Relaxed surfaces of Si19GeC20 (Pm)

Miller indices refer to the conventional cell with roughly a = 5.3 Å, b = 3.1 Å, c = 25.3 Å, beta = 90.0°. A slab's termination, or an adsorbate's site, needn't be the most stable one. Unless it was free, the lattice is the bulk crystal's, which may come from another functional.

A (100) slab (40 C, 2 Ge and 38 Si atoms), relaxed in r2SCAN+rVV10 with the first 30 atoms held:
80
Lattice="3.0804 0 0 0 25.2672 0 0 0 23.687" pbc="T T F"
Si 0 2.522 10.507
C 0 4.417 10.507
Si 0 7.568 10.509
C 0 9.467 10.51
Ge 0 12.642 10.505
C 0 14.609 10.507
Si 0 17.713 10.506
C 0 19.608 10.505
Si 0 22.752 10.507
C 0 24.641 10.507
Si 1.54 15.202 11.402
C 1.54 17.094 11.4
Si 1.54 20.236 11.395
C 1.54 22.131 11.395
Si 0 0.002 12.285
C 0 1.897 12.285
Si 0 5.043 12.285
C 0 6.936 12.285
Si 0 10.087 12.294
C 0 11.983 12.334
Si 1.54 2.522 13.175
C 1.54 4.417 13.175
Si 1.54 7.561 13.174
C 1.54 9.451 13.173
Si 1.54 12.629 13.176
C 1.54 14.535 13.173
Si 1.54 17.718 13.174
C 1.54 19.612 13.175
Si 1.54 22.752 13.174
C 1.54 24.641 13.174
C 0 11.936 7.03
C 0 1.807 7.073
C 0 6.869 7.07
Si 0 0.095 7.186
Si 0 5.155 7.204
Si 0 10.224 7.192
Si 1.54 12.66 7.685
Si 1.54 2.478 7.786
C 1.54 4.35 7.81
Si 1.54 7.535 7.778
C 1.54 9.41 7.803
C 1.54 24.537 7.762
C 1.54 14.475 7.938
C 1.54 19.542 7.93
Si 1.54 22.701 7.964
Si 1.54 17.8 8.062
Si 0 15.114 8.647
C 0 17.022 8.681
Si 0 20.152 8.676
C 0 22.071 8.692
C 1.54 1.9 9.623
Si 1.54 5.072 9.648
C 1.54 6.947 9.633
Si 1.54 10.11 9.624
C 1.54 11.974 9.565
Si 1.54 0.034 9.666
Si 0 15.201 14.03
C 0 17.085 14.044
Si 0 20.27 14.041
C 0 22.135 14.03
C 1.54 11.92 14.948
C 1.54 1.832 14.977
Si 1.54 4.977 15.031
C 1.54 6.87 15.002
Si 1.54 10.034 14.997
Si 1.54 25.209 15.024
Si 0 2.609 15.606
Si 0 7.672 15.602
C 0 4.335 15.748
C 0 9.4 15.736
C 0 24.591 15.738
Ge 0 12.544 15.889
C 0 14.512 15.917
Si 0 17.688 15.887
C 0 19.557 15.855
Si 0 22.787 15.959
Si 1.54 15.324 16.493
Si 1.54 20.358 16.473
C 1.54 17.037 16.609
C 1.54 22.067 16.608

A (100) slab (40 C, 2 Ge and 38 Si atoms), relaxed in r2SCAN+rVV10 with the first 31 atoms held:
80
Lattice="3.0804 0 0 0 25.2672 0 0 0 23.7292" pbc="T T F"
C 0 11.983 9.715
Si 1.54 2.522 10.556
C 1.54 4.417 10.556
Si 1.54 7.561 10.554
C 1.54 9.451 10.554
Si 1.54 12.629 10.557
C 1.54 14.535 10.554
Si 1.54 17.718 10.555
C 1.54 19.612 10.555
Si 1.54 22.752 10.555
C 1.54 24.641 10.555
Si 0 15.187 11.437
C 0 17.085 11.439
Si 0 20.238 11.444
C 0 22.132 11.444
Si 1.54 0.001 12.333
C 1.54 1.896 12.334
Si 1.54 5.044 12.335
C 1.54 6.94 12.335
Si 1.54 10.08 12.327
C 1.54 11.962 12.285
Si 0 2.522 13.223
C 0 4.416 13.223
Si 0 7.568 13.225
C 0 9.466 13.226
Ge 0 12.642 13.221
C 0 14.608 13.222
Si 0 17.712 13.221
C 0 19.608 13.221
Si 0 22.752 13.222
C 0 24.641 13.223
C 1.54 11.882 6.981
C 1.54 1.806 7.121
C 1.54 6.87 7.125
Si 1.54 0.093 7.237
Si 1.54 10.188 7.237
Si 1.54 5.155 7.254
Ge 0 12.706 7.653
Si 0 2.474 7.834
Si 0 7.53 7.838
C 0 24.535 7.813
C 0 4.348 7.857
C 0 9.405 7.871
C 0 14.578 7.944
C 0 19.534 7.98
Si 0 22.694 8.006
Si 0 17.789 8.112
Si 1.54 15.134 8.704
Si 1.54 20.149 8.72
C 1.54 22.068 8.742
C 1.54 17.033 8.76
Si 0 0.032 9.713
C 0 1.901 9.672
Si 0 5.065 9.696
C 0 6.938 9.686
Si 0 10.122 9.691
Si 1.54 15.241 14.071
C 1.54 17.098 14.106
Si 1.54 20.267 14.091
C 1.54 22.13 14.08
C 0 1.832 15.023
C 0 6.863 15.049
Si 0 4.967 15.078
Si 0 10.006 15.075
C 0 11.92 15.136
Si 0 25.206 15.077
Si 1.54 2.603 15.656
Si 1.54 7.652 15.655
C 1.54 4.332 15.8
C 1.54 9.379 15.803
Si 1.54 12.601 15.812
C 1.54 24.597 15.796
Si 1.54 17.678 15.944
C 1.54 19.543 15.919
C 1.54 14.444 15.957
Si 1.54 22.793 16.002
Si 0 15.274 16.54
Si 0 20.355 16.532
C 0 16.986 16.643
C 0 22.063 16.648

A (010) slab (80 C, 4 Ge and 76 Si atoms), relaxed in r2SCAN+rVV10 with the first 80 atoms held:
160
Lattice="5.3351 0 0 0.0021 25.2672 0 0 0 24.6815" pbc="T T F"
Si 1.778 -0.002 10.03
C 0 0.626 10.03
Si 0 2.515 10.03
C 3.557 3.135 10.03
Si 3.557 5.029 10.03
C 5.334 5.659 10.03
Si 5.335 7.554 10.03
C 3.552 8.182 10.03
Si 3.55 10.08 10.03
C 0.001 10.659 10.03
Ge 5.335 12.625 10.03
C 1.828 13.284 10.03
Si 1.788 15.18 10.03
C 0.005 15.801 10.03
Si 0.004 17.699 10.03
C 1.78 18.332 10.03
Si 1.78 20.225 10.03
C 0.002 20.85 10.03
Si 0.002 22.745 10.03
C 1.781 23.37 10.03
Si 4.446 -0.002 11.571
C 2.667 0.626 11.571
Si 2.667 2.515 11.571
C 0.889 3.137 11.571
Si 0.889 5.032 11.571
C 2.668 5.655 11.571
Si 2.668 7.549 11.571
C 0.893 8.173 11.571
Si 0.896 10.065 11.571
C 2.667 10.732 11.571
Si 2.67 12.638 11.571
C 4.399 13.305 11.571
Si 4.441 15.187 11.571
C 2.668 15.816 11.571
Si 2.668 17.706 11.571
C 4.449 18.327 11.571
Si 4.449 20.223 11.571
C 2.67 20.85 11.571
Si 2.67 22.745 11.571
C 4.448 23.371 11.571
Si 1.778 -0.002 13.111
C 0 0.626 13.111
Si 0 2.515 13.111
C 3.557 3.135 13.111
Si 3.557 5.029 13.111
C 5.334 5.659 13.111
Si 5.335 7.554 13.111
C 3.552 8.182 13.111
Si 3.55 10.08 13.111
C 0.001 10.659 13.111
Ge 5.335 12.625 13.111
C 1.828 13.284 13.111
Si 1.788 15.18 13.111
C 0.005 15.801 13.111
Si 0.004 17.699 13.111
C 1.78 18.332 13.111
Si 1.78 20.225 13.111
C 0.002 20.85 13.111
Si 0.002 22.745 13.111
C 1.781 23.37 13.111
Si 4.446 -0.002 14.651
C 2.667 0.626 14.651
Si 2.667 2.515 14.651
C 0.889 3.137 14.651
Si 0.889 5.032 14.651
C 2.668 5.655 14.651
Si 2.668 7.549 14.651
C 0.893 8.173 14.651
Si 0.896 10.065 14.651
C 2.667 10.732 14.651
Si 2.67 12.638 14.651
C 4.399 13.305 14.651
Si 4.441 15.187 14.651
C 2.668 15.816 14.651
Si 2.668 17.706 14.651
C 4.449 18.327 14.651
Si 4.449 20.223 14.651
C 2.67 20.85 14.651
Si 2.67 22.745 14.651
C 4.448 23.371 14.651
C 0.009 0.665 6.934
C 0.001 10.682 6.9
C 3.596 3.21 7.019
C 5.309 5.749 6.993
C 3.566 8.26 7.003
Ge 0.144 12.521 7.04
C 1.8 13.365 6.977
C 0.034 15.89 6.991
C 1.759 18.417 6.995
C 0.027 20.938 6.995
C 1.761 23.456 6.998
Si 5.168 2.402 7.165
Si 3.733 4.946 7.176
Si 5.163 7.484 7.158
Si 3.723 9.989 7.186
Si 1.617 15.096 7.171
Si 0.175 17.623 7.164
Si 1.614 20.15 7.164
Si 0.17 22.673 7.16
Si 1.602 25.185 7.191
Si 4.452 0.012 8.43
Si 0.887 5.056 8.444
Si 2.662 7.57 8.45
Si 0.887 10.085 8.421
Si 2.67 12.657 8.44
C 4.389 13.327 8.415
Si 4.444 15.205 8.435
Si 2.671 17.729 8.447
Si 4.449 20.247 8.446
Si 2.671 22.768 8.447
C 2.69 0.658 8.48
Si 2.664 2.534 8.459
C 0.908 3.168 8.462
C 2.646 5.683 8.476
C 0.908 8.202 8.478
C 2.643 10.765 8.473
C 2.691 15.843 8.474
C 4.43 18.357 8.475
C 2.692 20.88 8.477
C 4.43 23.398 8.479
C 0.023 0.657 16.201
Si 5.332 2.533 16.222
C 3.577 3.166 16.218
Si 3.558 5.054 16.237
C 5.315 5.69 16.209
Si 0.001 7.581 16.24
C 3.572 8.209 16.205
C 5.312 10.694 16.205
C 1.822 13.313 16.234
Si 1.79 15.202 16.241
C 0.019 15.815 16.22
Si 0.002 17.716 16.238
C 1.757 18.358 16.206
Si 1.779 20.247 16.235
C 0.023 20.881 16.204
Si 0.003 22.768 16.234
C 1.762 23.397 16.203
Si 1.785 0.012 16.251
Si 3.542 10.097 16.253
Ge 0.007 12.645 16.261
Si 2.501 2.402 17.516
Si 1.067 4.945 17.505
Si 2.503 7.475 17.523
Si 1.08 9.994 17.501
Si 4.265 15.093 17.538
Si 2.837 17.63 17.518
Si 4.282 20.148 17.516
Si 2.838 22.671 17.522
Si 4.27 25.185 17.49
Si 2.845 12.524 17.559
C 2.677 0.665 17.747
C 0.93 3.209 17.662
C 2.647 5.742 17.69
C 0.918 8.265 17.691
C 2.657 10.775 17.744
C 2.69 15.901 17.694
C 4.425 18.415 17.685
C 2.695 20.936 17.685
C 4.428 23.456 17.683
C 4.387 13.365 17.79

A (011) slab (80 C, 4 Ge and 76 Si atoms), relaxed in r2SCAN+rVV10 with the first 68 atoms held:
160
Lattice="5.3351 0 0 0.0021 25.4543 0 0 0 27.4308" pbc="T T F"
Si 0.896 9.805 11.227
Si 0.002 22.578 11.232
C 2.667 10.466 11.308
C 1.781 23.199 11.308
Si 2.67 12.359 11.538
Si 1.78 25.08 11.537
C 0 0.248 11.613
C 4.399 13.021 11.619
Si 0 2.124 11.842
Si 4.441 14.889 11.847
C 3.557 2.739 11.917
C 2.668 15.513 11.923
Si 3.557 4.62 12.146
C 5.334 5.244 12.223
Si 2.668 17.389 12.152
C 4.449 18.006 12.227
Si 5.335 7.126 12.452
C 3.552 7.749 12.528
Si 4.449 19.887 12.456
C 2.67 20.51 12.532
Si 3.55 9.633 12.758
C 0.001 10.207 12.828
Si 2.67 22.391 12.761
C 4.448 23.013 12.837
C 2.667 0.062 13.142
Ge 5.335 12.16 13.066
C 1.828 12.814 13.145
Si 4.448 24.894 13.066
Si 2.667 1.937 13.371
C 0.889 2.554 13.446
Si 1.788 14.696 13.375
C 0.005 15.312 13.45
Si 0.889 4.436 13.675
Si 0.004 17.196 13.68
C 2.668 5.055 13.751
C 1.78 17.824 13.756
Si 2.668 6.934 13.98
Si 1.78 19.703 13.985
C 0.893 7.554 14.056
C 0.002 20.324 14.061
Si 0.896 9.432 14.285
Si 0.002 22.205 14.29
C 2.667 10.094 14.365
C 1.781 22.826 14.366
Si 2.67 11.986 14.596
Si 1.78 24.707 14.595
C 4.399 12.648 14.677
C 0.002 25.33 14.671
Si 0 1.751 14.9
Si 4.441 14.516 14.904
C 3.557 2.366 14.975
C 2.668 15.141 14.981
Si 3.557 4.247 15.204
Si 2.668 17.017 15.209
C 5.334 4.872 15.28
C 4.449 17.633 15.284
Si 5.335 6.753 15.51
Si 4.449 19.515 15.514
C 3.552 7.376 15.586
C 2.67 20.138 15.59
Si 3.55 9.261 15.815
Si 2.67 22.018 15.819
C 0.001 9.835 15.885
C 4.448 22.64 15.895
Ge 5.335 11.787 16.123
Si 4.448 24.521 16.124
C 1.828 12.441 16.203
C 2.669 25.144 16.2
Ge 5.144 13.416 6.52
C 1.701 13.668 7.066
Si 1.666 15.379 7.414
C 0.014 16.103 7.361
Si 0.153 17.822 7.746
C 1.744 18.623 7.697
C 0.024 21.143 7.997
Si 1.604 20.33 8.076
C 1.761 23.645 8.306
Si 0.172 22.847 8.375
C 0.01 0.658 8.545
Si 2.624 13.148 8.463
C 4.401 13.396 8.46
Si 1.601 25.34 8.71
Si 4.452 15.272 8.762
C 3.598 3.175 8.934
C 2.691 15.913 8.874
Si 5.168 2.357 8.985
Si 2.67 17.788 9.062
C 5.318 5.695 9.217
C 4.431 18.399 9.151
Si 3.739 4.88 9.304
Si 4.446 20.285 9.354
C 3.567 8.171 9.526
C 2.685 20.902 9.462
Si 5.169 7.398 9.596
Si 2.669 22.788 9.662
C 0.039 10.596 9.777
C 4.43 23.406 9.768
Si 3.768 9.862 9.928
Ge 5.313 12.481 9.933
Si 4.456 25.285 9.95
C 2.691 0.464 10.077
C 1.807 13.187 10.096
Si 2.666 2.332 10.284
Si 1.774 15.086 10.341
C 0.909 2.956 10.364
C 5.332 15.687 10.394
Si 0.89 4.835 10.576
Si 0.007 17.574 10.63
C 2.65 5.449 10.683
C 1.786 18.195 10.702
Si 2.667 7.325 10.887
Si 1.775 20.077 10.939
C 0.912 7.941 11.002
C 5.327 20.692 11.002
Si 2.665 1.569 16.422
C 0.885 2.179 16.491
Si 1.795 14.332 16.48
C 0.026 14.951 16.526
Si 0.9 4.054 16.713
C 2.672 4.672 16.8
Si 0.006 16.835 16.783
C 1.758 17.478 16.83
Si 2.645 6.549 16.994
C 0.896 7.206 17.088
Si 1.78 19.35 17.09
C 0.023 19.981 17.135
Si 0.862 9.097 17.412
Si 0.003 21.854 17.396
C 1.761 22.482 17.439
C 2.666 9.725 17.471
Si 2.832 11.543 17.457
C 4.37 12.349 17.73
Si 4.265 14.087 17.745
Si 1.786 24.349 17.718
C 0.026 25.002 17.748
Si 0.004 1.419 17.997
C 2.682 14.854 18.011
Si 2.832 16.594 18.046
C 3.58 2.041 18.068
Si 3.569 3.922 18.33
C 0.003 4.517 18.325
C 4.423 17.35 18.302
Si 4.28 19.093 18.346
Si 5.31 6.38 18.519
C 3.564 6.98 18.525
C 2.696 19.859 18.612
Si 2.839 21.603 18.658
Si 3.648 8.85 18.874
C 4.426 22.366 18.915
Si 4.266 24.109 18.932
C 0.002 9.506 18.998
Si 2.508 1.126 19.259
C 2.677 24.823 19.277
C 0.957 1.945 19.497
Si 1.105 3.697 19.566
C 2.674 4.509 19.854
Si 2.563 6.31 19.992
C 0.79 6.786 20.123
Si 0.904 8.56 20.211
C 2.698 8.37 20.413

A (010) slab (120 C, 6 Ge and 114 Si atoms), relaxed in r2SCAN+rVV10 with the first 80 atoms held:
240
Lattice="5.3351 0 0 0.0021 25.2672 0 0 0 30.8423" pbc="T T F"
Si 1.778 -0.002 13.111
C 0 0.626 13.111
Si 0 2.515 13.111
C 3.557 3.135 13.111
Si 3.557 5.029 13.111
C 5.334 5.659 13.111
Si 5.335 7.554 13.111
C 3.552 8.182 13.111
Si 3.55 10.08 13.111
C 0.001 10.659 13.111
Ge 5.335 12.625 13.111
C 1.828 13.284 13.111
Si 1.788 15.18 13.111
C 0.005 15.801 13.111
Si 0.004 17.699 13.111
C 1.78 18.332 13.111
Si 1.78 20.225 13.111
C 0.002 20.85 13.111
Si 0.002 22.745 13.111
C 1.781 23.37 13.111
Si 4.446 -0.002 14.651
C 2.667 0.626 14.651
Si 2.667 2.515 14.651
C 0.889 3.137 14.651
Si 0.889 5.032 14.651
C 2.668 5.655 14.651
Si 2.668 7.549 14.651
C 0.893 8.173 14.651
Si 0.896 10.065 14.651
C 2.667 10.732 14.651
Si 2.67 12.638 14.651
C 4.399 13.305 14.651
Si 4.441 15.187 14.651
C 2.668 15.816 14.651
Si 2.668 17.706 14.651
C 4.449 18.327 14.651
Si 4.449 20.223 14.651
C 2.67 20.85 14.651
Si 2.67 22.745 14.651
C 4.448 23.371 14.651
Si 1.778 -0.002 16.191
C 0 0.626 16.191
Si 0 2.515 16.191
C 3.557 3.135 16.191
Si 3.557 5.029 16.191
C 5.334 5.659 16.191
Si 5.335 7.554 16.191
C 3.552 8.182 16.191
Si 3.55 10.08 16.191
C 0.001 10.659 16.191
Ge 5.335 12.625 16.191
C 1.828 13.284 16.191
Si 1.788 15.18 16.191
C 0.005 15.801 16.191
Si 0.004 17.699 16.191
C 1.78 18.332 16.191
Si 1.78 20.225 16.191
C 0.002 20.85 16.191
Si 0.002 22.745 16.191
C 1.781 23.37 16.191
Si 4.446 -0.002 17.731
C 2.667 0.626 17.731
Si 2.667 2.515 17.731
C 0.889 3.137 17.731
Si 0.889 5.032 17.731
C 2.668 5.655 17.731
Si 2.668 7.549 17.731
C 0.893 8.173 17.731
Si 0.896 10.065 17.731
C 2.667 10.732 17.731
Si 2.67 12.638 17.731
C 4.399 13.305 17.731
Si 4.441 15.187 17.731
C 2.668 15.816 17.731
Si 2.668 17.706 17.731
C 4.449 18.327 17.731
Si 4.449 20.223 17.731
C 2.67 20.85 17.731
Si 2.67 22.745 17.731
C 4.448 23.371 17.731
C 0.007 0.663 6.94
C 0.005 10.675 6.883
C 3.589 3.205 7.03
C 5.307 5.74 7
C 3.564 8.253 7.007
Ge 0.153 12.516 7.013
C 1.806 13.365 6.958
C 0.038 15.895 6.983
C 1.765 18.42 6.998
C 0.028 20.938 7.003
C 1.765 23.456 7.008
Si 5.162 2.399 7.176
Si 3.73 4.94 7.188
Si 5.159 7.475 7.163
Si 3.727 9.983 7.18
Si 1.618 15.097 7.165
Si 0.182 17.626 7.166
Si 1.615 20.151 7.173
Si 0.175 22.672 7.171
Si 1.599 25.185 7.203
Si 4.448 0.009 8.433
Si 0.892 10.078 8.403
Si 2.679 12.655 8.419
C 4.397 13.325 8.386
Si 4.445 15.204 8.422
Si 2.678 17.727 8.447
C 2.687 0.656 8.494
Si 2.657 2.532 8.471
C 0.9 3.164 8.475
Si 0.886 5.052 8.451
C 2.646 5.679 8.488
Si 2.657 7.566 8.453
C 0.903 8.196 8.481
C 2.647 10.762 8.464
C 2.692 15.841 8.471
C 4.437 18.356 8.48
Si 4.449 20.246 8.452
C 2.691 20.88 8.487
Si 2.676 22.767 8.455
C 4.435 23.395 8.49
C 5.328 0.623 10.027
Si 5.324 2.512 10.046
C 3.546 3.137 10.044
Si 3.558 5.03 10.048
C 0.002 5.659 10.036
Si 5.324 7.556 10.04
C 3.538 8.183 10.035
Si 3.549 10.082 10.032
C 0.006 10.657 10.001
Ge 0.011 12.623 9.992
C 1.846 13.283 10.008
Si 1.79 15.178 10.032
C 5.335 15.793 10.02
Si 0.011 17.695 10.037
C 1.791 18.328 10.033
Si 1.778 20.223 10.043
C 5.333 20.849 10.037
Si 0.01 22.744 10.046
C 1.791 23.37 10.04
Si 1.777 25.264 10.049
C 4.404 13.303 11.544
Si 4.448 0 11.568
C 2.67 0.629 11.577
Si 2.667 2.517 11.576
C 0.89 3.14 11.571
Si 0.886 5.036 11.571
C 2.663 5.661 11.576
Si 2.665 7.555 11.571
C 0.891 8.179 11.571
Si 0.891 10.072 11.557
C 2.664 10.736 11.567
Si 2.67 12.64 11.559
Si 4.446 15.187 11.561
C 2.671 15.815 11.569
Si 2.669 17.706 11.57
C 4.449 18.326 11.57
Si 4.451 20.223 11.571
C 2.674 20.851 11.574
Si 2.671 22.746 11.573
C 4.447 23.373 11.575
Si 1.78 0 19.274
C 0.003 0.63 19.266
Si 0 2.517 19.267
C 3.559 3.139 19.271
Si 3.556 5.034 19.272
C 5.331 5.665 19.269
Si 5.335 7.561 19.274
C 3.553 8.187 19.271
Si 3.547 10.086 19.281
C 5.333 10.664 19.274
Ge 5.333 12.63 19.291
C 1.833 13.284 19.287
Si 1.791 15.181 19.279
C 0.005 15.797 19.278
Si 0.002 17.698 19.274
C 1.778 18.33 19.271
Si 1.782 20.225 19.271
C 0.005 20.85 19.269
Si 0.003 22.746 19.269
C 1.779 23.372 19.268
C 2.661 0.623 20.816
Si 2.658 2.512 20.796
C 0.88 3.14 20.798
Si 0.893 5.034 20.797
C 2.675 5.657 20.808
Si 2.662 7.552 20.803
C 0.884 8.177 20.812
Si 0.897 10.07 20.809
C 2.674 10.729 20.829
Si 2.681 12.633 20.828
Si 4.436 15.184 20.818
C 2.658 15.812 20.82
Si 2.673 17.703 20.803
C 4.457 18.32 20.812
Si 4.446 20.219 20.8
C 2.665 20.846 20.805
Si 2.678 22.742 20.797
C 4.458 23.37 20.802
Si 4.445 25.264 20.793
C 4.415 13.303 20.855
C 0.02 0.655 22.349
Si 1.781 0.008 22.41
Si 5.328 2.532 22.371
C 3.571 3.163 22.367
Si 3.56 5.051 22.392
C 5.318 5.687 22.36
Si 5.333 7.578 22.4
C 3.57 8.206 22.363
Si 3.548 10.093 22.425
C 5.317 10.691 22.374
C 1.831 13.309 22.413
Si 1.787 15.199 22.412
C 0.017 15.813 22.388
Si 0.007 17.713 22.401
C 1.762 18.357 22.362
Si 1.778 20.246 22.391
C 0.021 20.879 22.355
Si 0.008 22.766 22.387
C 1.767 23.394 22.353
Ge 0.017 12.641 22.451
Si 4.268 25.184 23.639
Si 2.498 2.4 23.666
Si 1.068 4.94 23.656
Si 2.501 7.468 23.68
Si 1.087 9.987 23.666
Si 2.853 12.522 23.739
Si 4.265 15.093 23.71
Si 2.841 17.631 23.675
Si 4.281 20.148 23.668
Si 2.842 22.67 23.672
C 0.925 3.205 23.811
C 2.648 5.735 23.845
C 4.428 18.417 23.844
C 2.694 20.936 23.839
C 4.432 23.455 23.834
C 2.676 0.663 23.902
C 0.918 8.258 23.852
C 2.663 10.771 23.916
C 2.69 15.903 23.861
C 4.394 13.366 23.977
